Relaxed crystal structures

Mg2ScAsSe2 (P3m1), relaxed in r2SCAN+rVV10:
{"group": "P3m1", "cell": {"a": 3.872, "c": 9.499}, "sites": [["Sc", "1a", 0, 0, 0], ["As", "1b", "1/3", "2/3", 0.1522], ["Mg", "1c", "2/3", "1/3", 0.314], ["Se", "1a", 0, 0, 0.4898], ["Mg", "1b", "1/3", "2/3", 0.6458], ["Se", "1c", "2/3", "1/3", 0.8194]]}

Mg5Zn2Se7 (P3m1), relaxed in r2SCAN+rVV10:
{"group": "P3m1", "cell": {"a": 3.913, "c": 22.431}, "sites": [["Se", "1a", 0, 0, 0], ["Zn", "1c", "2/3", "1/3", 0.0515], ["Se", "1c", "2/3", "1/3", 0.1552], ["Zn", "1b", "1/3", "2/3", 0.1989], ["Se", "1b", "1/3", "2/3", 0.3024], ["Mg", "1a", 0, 0, 0.3575], ["Se", "1c", "2/3", "1/3", 0.4375], ["Mg", "1b", "1/3", "2/3", 0.4985], ["Se", "1a", 0, 0, 0.5777], ["Mg", "1c", "2/3", "1/3", 0.6388], ["Se", "1b", "1/3", "2/3", 0.7179], ["Mg", "1a", 0, 0, 0.779], ["Se", "1c", "2/3", "1/3", 0.8581], ["Mg", "1b", "1/3", "2/3", 0.9189]]}

Mg13ZnSe14 (P3m1), relaxed in r2SCAN+rVV10:
{"group": "P3m1", "cell": {"a": 3.866, "c": 44.278}, "sites": [["Se", "1a", 0, 0, 0], ["Zn", "1c", "2/3", "1/3", 0.029], ["Se", "1c", "2/3", "1/3", 0.0802], ["Mg", "1b", "1/3", "2/3", 0.1107], ["Se", "1a", 0, 0, 0.1479], ["Mg", "1c", "2/3", "1/3", 0.1821], ["Se", "1b", "1/3", "2/3", 0.2188], ["Mg", "1a", 0, 0, 0.2531], ["Se", "1c", "2/3", "1/3", 0.2898], ["Mg", "1b", "1/3", "2/3", 0.324], ["Se", "1a", 0, 0, 0.3607], ["Mg", "1c", "2/3", "1/3", 0.395], ["Se", "1b", "1/3", "2/3", 0.4317], ["Mg", "1a", 0, 0, 0.4659], ["Se", "1c", "2/3", "1/3", 0.5026], ["Mg", "1b", "1/3", "2/3", 0.5369], ["Se", "1a", 0, 0, 0.5736], ["Mg", "1c", "2/3", "1/3", 0.6078], ["Se", "1b", "1/3", "2/3", 0.6445], ["Mg", "1a", 0, 0, 0.6787], ["Se", "1c", "2/3", "1/3", 0.7154], ["Mg", "1b", "1/3", "2/3", 0.7497], ["Se", "1a", 0, 0, 0.7864], ["Mg", "1c", "2/3", "1/3", 0.8206], ["Se", "1b", "1/3", "2/3", 0.8573], ["Mg", "1a", 0, 0, 0.8916], ["Se", "1c", "2/3", "1/3", 0.9283], ["Mg", "1b", "1/3", "2/3", 0.9624]]}

Mg19BeSe20 (P3m1), relaxed in r2SCAN+rVV10:
{"group": "P3m1", "cell": {"a": 3.85, "c": 62.822}, "sites": [["Se", "1a", 0, 0, 0], ["Be", "1c", "2/3", "1/3", 0.016], ["Se", "1c", "2/3", "1/3", 0.0483], ["Mg", "1b", "1/3", "2/3", 0.0706], ["Se", "1a", 0, 0, 0.0965], ["Mg", "1c", "2/3", "1/3", 0.1209], ["Se", "1b", "1/3", "2/3", 0.1466], ["Mg", "1a", 0, 0, 0.1711], ["Se", "1c", "2/3", "1/3", 0.1968], ["Mg", "1b", "1/3", "2/3", 0.2212], ["Se", "1a", 0, 0, 0.2469], ["Mg", "1c", "2/3", "1/3", 0.2713], ["Se", "1b", "1/3", "2/3", 0.297], ["Mg", "1a", 0, 0, 0.3214], ["Se", "1c", "2/3", "1/3", 0.3471], ["Mg", "1b", "1/3", "2/3", 0.3715], ["Se", "1a", 0, 0, 0.3972], ["Mg", "1c", "2/3", "1/3", 0.4217], ["Se", "1b", "1/3", "2/3", 0.4473], ["Mg", "1a", 0, 0, 0.4718], ["Se", "1c", "2/3", "1/3", 0.4975], ["Mg", "1b", "1/3", "2/3", 0.5219], ["Se", "1a", 0, 0, 0.5476], ["Mg", "1c", "2/3", "1/3", 0.572], ["Se", "1b", "1/3", "2/3", 0.5977], ["Mg", "1a", 0, 0, 0.6221], ["Se", "1c", "2/3", "1/3", 0.6478], ["Mg", "1b", "1/3", "2/3", 0.6722], ["Se", "1a", 0, 0, 0.6979], ["Mg", "1c", "2/3", "1/3", 0.7223], ["Se", "1b", "1/3", "2/3", 0.748], ["Mg", "1a", 0, 0, 0.7724], ["Se", "1c", "2/3", "1/3", 0.7981], ["Mg", "1b", "1/3", "2/3", 0.8225], ["Se", "1a", 0, 0, 0.8482], ["Mg", "1c", "2/3", "1/3", 0.8726], ["Se", "1b", "1/3", "2/3", 0.8983], ["Mg", "1a", 0, 0, 0.9227], ["Se", "1c", "2/3", "1/3", 0.9484], ["Mg", "1b", "1/3", "2/3", 0.9727]]}

LiYMg18Se20 (P3m1), relaxed in r2SCAN+rVV10:
{"group": "P3m1", "cell": {"a": 3.877, "c": 63.596}, "sites": [["Se", "1a", 0, 0, 0], ["Y", "1c", "2/3", "1/3", 0.0302], ["Se", "1b", "1/3", "2/3", 0.0543], ["Li", "1b", "1/3", "2/3", 0.0969], ["Se", "1a", 0, 0, 0.1124], ["Mg", "1c", "2/3", "1/3", 0.1362], ["Se", "1b", "1/3", "2/3", 0.1619], ["Mg", "1a", 0, 0, 0.1858], ["Se", "1c", "2/3", "1/3", 0.2113], ["Mg", "1b", "1/3", "2/3", 0.2351], ["Se", "1a", 0, 0, 0.2606], ["Mg", "1c", "2/3", "1/3", 0.2845], ["Se", "1b", "1/3", "2/3", 0.31], ["Mg", "1a", 0, 0, 0.3338], ["Se", "1c", "2/3", "1/3", 0.3593], ["Mg", "1b", "1/3", "2/3", 0.3832], ["Se", "1a", 0, 0, 0.4087], ["Mg", "1c", "2/3", "1/3", 0.4325], ["Se", "1b", "1/3", "2/3", 0.458], ["Mg", "1a", 0, 0, 0.4819], ["Se", "1c", "2/3", "1/3", 0.5074], ["Mg", "1b", "1/3", "2/3", 0.5312], ["Se", "1a", 0, 0, 0.5567], ["Mg", "1c", "2/3", "1/3", 0.5805], ["Se", "1b", "1/3", "2/3", 0.606], ["Mg", "1a", 0, 0, 0.6298], ["Se", "1c", "2/3", "1/3", 0.6553], ["Mg", "1b", "1/3", "2/3", 0.6791], ["Se", "1a", 0, 0, 0.7046], ["Mg", "1c", "2/3", "1/3", 0.7284], ["Se", "1b", "1/3", "2/3", 0.7539], ["Mg", "1a", 0, 0, 0.7777], ["Se", "1c", "2/3", "1/3", 0.8032], ["Mg", "1b", "1/3", "2/3", 0.827], ["Se", "1a", 0, 0, 0.8525], ["Mg", "1c", "2/3", "1/3", 0.8764], ["Se", "1b", "1/3", "2/3", 0.9018], ["Mg", "1a", 0, 0, 0.9257], ["Se", "1c", "2/3", "1/3", 0.9512], ["Mg", "1b", "1/3", "2/3", 0.975]]}

CaMg18BeSe19S (P3m1), relaxed in r2SCAN+rVV10:
{"group": "P3m1", "cell": {"a": 3.859, "c": 62.881}, "sites": [["Se", "1a", 0, 0, 0], ["Be", "1c", "2/3", "1/3", 0.0155], ["S", "1c", "2/3", "1/3", 0.0459], ["Mg", "1b", "1/3", "2/3", 0.0659], ["Se", "1a", 0, 0, 0.0919], ["Mg", "1c", "2/3", "1/3", 0.1162], ["Se", "1b", "1/3", "2/3", 0.1419], ["Mg", "1a", 0, 0, 0.1662], ["Se", "1c", "2/3", "1/3", 0.1918], ["Mg", "1b", "1/3", "2/3", 0.2162], ["Se", "1a", 0, 0, 0.2418], ["Mg", "1c", "2/3", "1/3", 0.2662], ["Se", "1b", "1/3", "2/3", 0.2918], ["Mg", "1a", 0, 0, 0.3161], ["Se", "1c", "2/3", "1/3", 0.3417], ["Mg", "1b", "1/3", "2/3", 0.3661], ["Se", "1a", 0, 0, 0.3917], ["Mg", "1c", "2/3", "1/3", 0.4161], ["Se", "1b", "1/3", "2/3", 0.4417], ["Mg", "1a", 0, 0, 0.466], ["Se", "1c", "2/3", "1/3", 0.4917], ["Mg", "1b", "1/3", "2/3", 0.516], ["Se", "1a", 0, 0, 0.5417], ["Mg", "1c", "2/3", "1/3", 0.566], ["Se", "1b", "1/3", "2/3", 0.5916], ["Mg", "1a", 0, 0, 0.616], ["Se", "1c", "2/3", "1/3", 0.6416], ["Mg", "1b", "1/3", "2/3", 0.666], ["Se", "1a", 0, 0, 0.6916], ["Mg", "1c", "2/3", "1/3", 0.716], ["Se", "1b", "1/3", "2/3", 0.7416], ["Mg", "1a", 0, 0, 0.766], ["Se", "1c", "2/3", "1/3", 0.7916], ["Mg", "1b", "1/3", "2/3", 0.816], ["Se", "1a", 0, 0, 0.8416], ["Mg", "1c", "2/3", "1/3", 0.866], ["Se", "1b", "1/3", "2/3", 0.8916], ["Mg", "1a", 0, 0, 0.9161], ["Se", "1c", "2/3", "1/3", 0.9411], ["Ca", "1b", "1/3", "2/3", 0.9696]]}

Mg19BeSe19S (R3m), relaxed in r2SCAN+rVV10:
{"group": "R3m", "cell": {"a": 3.842, "c": 188.058}, "sites": [["Se", "3a", 0, 0, 0], ["Be", "3a", 0, 0, 0.3388], ["S", "3a", 0, 0, 0.349], ["Mg", "3a", 0, 0, 0.0223], ["Se", "3a", 0, 0, 0.6978], ["Mg", "3a", 0, 0, 0.0394], ["Se", "3a", 0, 0, 0.3813], ["Mg", "3a", 0, 0, 0.7228], ["Se", "3a", 0, 0, 0.0648], ["Mg", "3a", 0, 0, 0.4063], ["Se", "3a", 0, 0, 0.7482], ["Mg", "3a", 0, 0, 0.0897], ["Se", "3a", 0, 0, 0.4316], ["Mg", "3a", 0, 0, 0.7731], ["Se", "3a", 0, 0, 0.115], ["Mg", "3a", 0, 0, 0.4565], ["Se", "3a", 0, 0, 0.7985], ["Mg", "3a", 0, 0, 0.14], ["Se", "3a", 0, 0, 0.4819], ["Mg", "3a", 0, 0, 0.8234], ["Se", "3a", 0, 0, 0.1653], ["Mg", "3a", 0, 0, 0.5068], ["Se", "3a", 0, 0, 0.8487], ["Mg", "3a", 0, 0, 0.1902], ["Se", "3a", 0, 0, 0.5322], ["Mg", "3a", 0, 0, 0.8737], ["Se", "3a", 0, 0, 0.2156], ["Mg", "3a", 0, 0, 0.5571], ["Se", "3a", 0, 0, 0.899], ["Mg", "3a", 0, 0, 0.2405], ["Se", "3a", 0, 0, 0.5824], ["Mg", "3a", 0, 0, 0.9239], ["Se", "3a", 0, 0, 0.2659], ["Mg", "3a", 0, 0, 0.6073], ["Se", "3a", 0, 0, 0.9493], ["Mg", "3a", 0, 0, 0.2908], ["Se", "3a", 0, 0, 0.6327], ["Mg", "3a", 0, 0, 0.9742], ["Se", "3a", 0, 0, 0.3161], ["Mg", "3a", 0, 0, 0.6576]]}

LiLuMg12Se13S (P3m1), relaxed in r2SCAN+rVV10:
{"group": "P3m1", "cell": {"a": 3.874, "c": 44.386}, "sites": [["Se", "1a", 0, 0, 0], ["Lu", "1c", "2/3", "1/3", 0.0419], ["S", "1b", "1/3", "2/3", 0.0704], ["Li", "1b", "1/3", "2/3", 0.1287], ["Se", "1a", 0, 0, 0.1511], ["Mg", "1c", "2/3", "1/3", 0.1848], ["Se", "1b", "1/3", "2/3", 0.2221], ["Mg", "1a", 0, 0, 0.2557], ["Se", "1c", "2/3", "1/3", 0.2928], ["Mg", "1b", "1/3", "2/3", 0.3264], ["Se", "1a", 0, 0, 0.3636], ["Mg", "1c", "2/3", "1/3", 0.3972], ["Se", "1b", "1/3", "2/3", 0.4344], ["Mg", "1a", 0, 0, 0.468], ["Se", "1c", "2/3", "1/3", 0.5051], ["Mg", "1b", "1/3", "2/3", 0.5387], ["Se", "1a", 0, 0, 0.5759], ["Mg", "1c", "2/3", "1/3", 0.6095], ["Se", "1b", "1/3", "2/3", 0.6467], ["Mg", "1a", 0, 0, 0.6803], ["Se", "1c", "2/3", "1/3", 0.7175], ["Mg", "1b", "1/3", "2/3", 0.751], ["Se", "1a", 0, 0, 0.7882], ["Mg", "1c", "2/3", "1/3", 0.8218], ["Se", "1b", "1/3", "2/3", 0.859], ["Mg", "1a", 0, 0, 0.8926], ["Se", "1c", "2/3", "1/3", 0.9298], ["Mg", "1b", "1/3", "2/3", 0.9634]]}

LiCaLuMg13Se15S (R3m), relaxed in r2SCAN:
{"group": "R3m", "cell": {"a": 3.902, "c": 153.472}, "sites": [["Se", "3a", 0, 0, 0], ["Lu", "3a", 0, 0, 0.6786], ["S", "3a", 0, 0, 0.3535], ["Li", "3a", 0, 0, 0.3707], ["Se", "3a", 0, 0, 0.0438], ["Mg", "3a", 0, 0, 0.7203], ["Se", "3a", 0, 0, 0.3977], ["Mg", "3a", 0, 0, 0.0741], ["Se", "3a", 0, 0, 0.7515], ["Mg", "3a", 0, 0, 0.4279], ["Se", "3a", 0, 0, 0.1052], ["Mg", "3a", 0, 0, 0.7817], ["Se", "3a", 0, 0, 0.459], ["Mg", "3a", 0, 0, 0.1355], ["Se", "3a", 0, 0, 0.8128], ["Mg", "3a", 0, 0, 0.4893], ["Se", "3a", 0, 0, 0.1666], ["Mg", "3a", 0, 0, 0.8431], ["Se", "3a", 0, 0, 0.5204], ["Mg", "3a", 0, 0, 0.1969], ["Se", "3a", 0, 0, 0.8742], ["Mg", "3a", 0, 0, 0.5507], ["Se", "3a", 0, 0, 0.2281], ["Mg", "3a", 0, 0, 0.9045], ["Se", "3a", 0, 0, 0.5819], ["Mg", "3a", 0, 0, 0.2583], ["Se", "3a", 0, 0, 0.9357], ["Mg", "3a", 0, 0, 0.6121], ["Se", "3a", 0, 0, 0.2895], ["Mg", "3a", 0, 0, 0.966], ["Se", "3a", 0, 0, 0.6431], ["Ca", "3a", 0, 0, 0.3212]]}

LiLuMg18Se16S4 (P3m1), relaxed in r2SCAN:
{"group": "P3m1", "cell": {"a": 3.85, "c": 63.059}, "sites": [["Se", "1a", 0, 0, 0], ["Lu", "1c", "2/3", "1/3", 0.0299], ["S", "1b", "1/3", "2/3", 0.0501], ["Li", "1b", "1/3", "2/3", 0.0929], ["S", "1a", 0, 0, 0.1065], ["Mg", "1c", "2/3", "1/3", 0.1289], ["S", "1b", "1/3", "2/3", 0.1532], ["Mg", "1a", 0, 0, 0.1754], ["S", "1c", "2/3", "1/3", 0.1997], ["Mg", "1b", "1/3", "2/3", 0.2219], ["Se", "1a", 0, 0, 0.2479], ["Mg", "1c", "2/3", "1/3", 0.2721], ["Se", "1b", "1/3", "2/3", 0.2981], ["Mg", "1a", 0, 0, 0.3222], ["Se", "1c", "2/3", "1/3", 0.3482], ["Mg", "1b", "1/3", "2/3", 0.3724], ["Se", "1a", 0, 0, 0.3984], ["Mg", "1c", "2/3", "1/3", 0.4225], ["Se", "1b", "1/3", "2/3", 0.4485], ["Mg", "1a", 0, 0, 0.4727], ["Se", "1c", "2/3", "1/3", 0.4987], ["Mg", "1b", "1/3", "2/3", 0.5229], ["Se", "1a", 0, 0, 0.5489], ["Mg", "1c", "2/3", "1/3", 0.573], ["Se", "1b", "1/3", "2/3", 0.599], ["Mg", "1a", 0, 0, 0.6232], ["Se", "1c", "2/3", "1/3", 0.6492], ["Mg", "1b", "1/3", "2/3", 0.6733], ["Se", "1a", 0, 0, 0.6994], ["Mg", "1c", "2/3", "1/3", 0.7235], ["Se", "1b", "1/3", "2/3", 0.7495], ["Mg", "1a", 0, 0, 0.7736], ["Se", "1c", "2/3", "1/3", 0.7997], ["Mg", "1b", "1/3", "2/3", 0.8238], ["Se", "1a", 0, 0, 0.8498], ["Mg", "1c", "2/3", "1/3", 0.874], ["Se", "1b", "1/3", "2/3", 0.9], ["Mg", "1a", 0, 0, 0.9241], ["Se", "1c", "2/3", "1/3", 0.9502], ["Mg", "1b", "1/3", "2/3", 0.9743]]}

LiLuMg18Se16S4 (P3m1), relaxed in r2SCAN+rVV10:
{"group": "P3m1", "cell": {"a": 3.84, "c": 62.831}, "sites": [["Se", "1a", 0, 0, 0], ["Lu", "1c", "2/3", "1/3", 0.0299], ["S", "1b", "1/3", "2/3", 0.0503], ["Li", "1b", "1/3", "2/3", 0.0922], ["S", "1a", 0, 0, 0.1058], ["Mg", "1c", "2/3", "1/3", 0.1282], ["S", "1b", "1/3", "2/3", 0.1525], ["Mg", "1a", 0, 0, 0.1748], ["S", "1c", "2/3", "1/3", 0.199], ["Mg", "1b", "1/3", "2/3", 0.2213], ["Se", "1a", 0, 0, 0.2473], ["Mg", "1c", "2/3", "1/3", 0.2715], ["Se", "1b", "1/3", "2/3", 0.2974], ["Mg", "1a", 0, 0, 0.3217], ["Se", "1c", "2/3", "1/3", 0.3476], ["Mg", "1b", "1/3", "2/3", 0.3718], ["Se", "1a", 0, 0, 0.3978], ["Mg", "1c", "2/3", "1/3", 0.422], ["Se", "1b", "1/3", "2/3", 0.448], ["Mg", "1a", 0, 0, 0.4722], ["Se", "1c", "2/3", "1/3", 0.4982], ["Mg", "1b", "1/3", "2/3", 0.5224], ["Se", "1a", 0, 0, 0.5484], ["Mg", "1c", "2/3", "1/3", 0.5726], ["Se", "1b", "1/3", "2/3", 0.5986], ["Mg", "1a", 0, 0, 0.6228], ["Se", "1c", "2/3", "1/3", 0.6488], ["Mg", "1b", "1/3", "2/3", 0.673], ["Se", "1a", 0, 0, 0.699], ["Mg", "1c", "2/3", "1/3", 0.7232], ["Se", "1b", "1/3", "2/3", 0.7492], ["Mg", "1a", 0, 0, 0.7734], ["Se", "1c", "2/3", "1/3", 0.7994], ["Mg", "1b", "1/3", "2/3", 0.8236], ["Se", "1a", 0, 0, 0.8496], ["Mg", "1c", "2/3", "1/3", 0.8738], ["Se", "1b", "1/3", "2/3", 0.8999], ["Mg", "1a", 0, 0, 0.9241], ["Se", "1c", "2/3", "1/3", 0.9501], ["Mg", "1b", "1/3", "2/3", 0.9744]]}

LiLuMg18Se16S4 (P4/m), relaxed in r2SCAN+rVV10:
{"group": "P4/m", "cell": {"a": 8.553, "c": 10.849}, "sites": [["Li", "1a", 0, 0, 0], ["Lu", "1b", 0, 0, 0.5], ["Mg", "4j", 0.3986, 0.1965, 0], ["Mg", "4k", 0.3994, 0.1961, 0.5], ["Mg", "8l", 0.1006, 0.3008, 0.2499], ["Mg", "2h", 0.5, 0.5, 0.2495], ["S", "4k", 0.098, 0.3005, 0.5], ["Se", "4j", 0.1041, 0.3043, 0], ["Se", "1c", 0.5, 0.5, 0], ["Se", "1d", 0.5, 0.5, 0.5], ["Se", "2g", 0, 0, 0.2478], ["Se", "8l", 0.3989, 0.1991, 0.2552]]}

LiLuMg18Se16S4 (P4/mmm), relaxed in r2SCAN+rVV10:
{"group": "P4/mmm", "cell": {"a": 5.412, "c": 27.045}, "sites": [["Lu", "1a", 0, 0, 0], ["Li", "1c", 0.5, 0.5, 0], ["S", "2f", 0, 0.5, 0], ["S", "2g", 0, 0, 0.0979], ["Se", "2h", 0.5, 0.5, 0.0986], ["Mg", "4i", 0, 0.5, 0.0962], ["Mg", "2g", 0, 0, 0.1958], ["Mg", "2h", 0.5, 0.5, 0.1969], ["Se", "4i", 0, 0.5, 0.1967], ["Mg", "4i", 0, 0.5, 0.2978], ["Se", "2g", 0, 0, 0.2973], ["Se", "2h", 0.5, 0.5, 0.298], ["Mg", "2g", 0, 0, 0.3987], ["Mg", "2h", 0.5, 0.5, 0.3989], ["Se", "4i", 0, 0.5, 0.3989], ["Mg", "2e", 0, 0.5, 0.5], ["Se", "1b", 0, 0, 0.5], ["Se", "1d", 0.5, 0.5, 0.5]]}
